Relaxed structures from a DFT study of Se on P's site in In4AsP3 (P-43m)

They can include metastable forms and reference structures, such as a clean host or a free molecule. Learned potentials proposed many of the starting structures, and made any amorphous part.

A periodic cell (As6In24P17Se, charge -3), relaxed in DD-RSH-CAM:
48
Lattice="-5.9341 -5.9341 5.9341 -5.9341 5.9341 5.9341 -5.9341 0 -11.8683" pbc="T T T"
In -6.832 1.3 -8.15
In -10.314 -1.539 -7.38
In -10.248 4.38 -7.359
As -5.93 0.023 -5.968
P -8.783 2.778 -6.03
P -8.963 -3.052 -5.86
As -11.827 0.042 -5.905
In -7.508 -1.441 -4.496
In -4.427 1.469 -4.387
In -10.333 1.659 -4.401
In -10.401 -4.398 -3.967
P -8.921 0.066 -2.982
P -5.949 2.959 -2.985
P -6.032 -2.894 -2.913
P -2.949 -0.017 -2.913
P -11.919 2.989 -2.915
In -10.07 -2.102 -2.185
Se -12.727 -1.976 -2.229
In -7.484 -4.467 -1.479
In -4.454 -1.51 -1.48
In -7.473 1.532 -1.496
In -10.314 4.398 -1.469
In -13.339 1.467 -1.389
As -11.646 -0.083 -0.104
P -8.952 -2.992 0.031
As -5.971 0.006 0.028
As -17.654 0.035 0.05
P -8.914 2.931 0.093
In -13.325 -1.532 1.318
In -7.572 -1.465 1.509
In -7.435 4.417 1.536
In -10.527 1.53 1.562
In -4.447 1.488 1.558
P -6.045 -2.86 3.013
P -14.695 -0.172 2.983
P -2.98 -0.046 2.952
P -8.972 0.053 3.007
P -5.912 2.989 3.007
In -10.388 -1.54 4.425
In -7.427 1.499 4.43
In -7.373 -4.476 4.488
P -8.919 -3.002 5.942
P -8.912 2.964 5.934
As -11.853 0.008 5.969
In -7.673 -1.266 7.329
In -7.41 4.456 7.391
In -10.477 1.645 7.486
P -9.045 0.177 8.93

A periodic cell (As6In24P17Se, charge -2, net moment 1 μB), relaxed in DD-RSH-CAM:
48
Lattice="-5.9341 -5.9341 5.9341 -5.9341 5.9341 5.9341 -5.9341 0 -11.8683" pbc="T T T"
In -10.336 -1.575 -7.401
In -7.63 1.38 -7.323
As -5.84 0.016 -5.994
P -8.838 -3.003 -5.949
As -11.85 -0.013 -5.904
As -11.709 -5.79 -5.783
P -9.004 2.944 -5.836
In -7.408 -1.473 -4.506
In -13.294 4.472 -4.469
In -10.422 1.538 -4.312
In -10.302 -4.119 -4.055
P -5.96 -2.954 -2.97
P -8.868 0.016 -3.007
P -5.929 2.949 -2.994
P -2.929 -0.026 -2.943
P -11.927 2.985 -2.901
Se -12.782 -2.271 -2.304
In -10.097 -2.049 -2.039
In -10.266 4.422 -1.593
In -16.302 -1.454 -1.452
In -4.42 -1.53 -1.522
In -7.467 1.533 -1.525
In -13.314 1.41 -1.417
As -11.615 -0.159 -0.177
P -8.87 -3.004 0.037
As -5.946 -0.004 -0.027
P -8.903 2.973 0.024
In -13.263 -1.494 1.37
In -10.311 -4.43 1.54
In -7.498 -1.456 1.507
In -10.459 1.497 1.457
In -4.459 1.494 1.52
In -7.41 4.421 1.504
P -14.713 -0.068 2.89
P -3.005 -0.063 2.936
P -6.015 -2.904 3.001
P -8.934 0.058 2.968
P -5.915 2.976 2.996
In -10.372 -1.516 4.381
In -13.378 1.46 4.424
In -7.429 1.502 4.44
In -7.37 -4.499 4.479
P -8.946 -3.024 5.88
As -11.817 0.011 5.947
P -8.88 2.992 5.948
In -7.692 -1.362 7.303
In -10.424 1.627 7.472
P -9.005 0.131 8.909
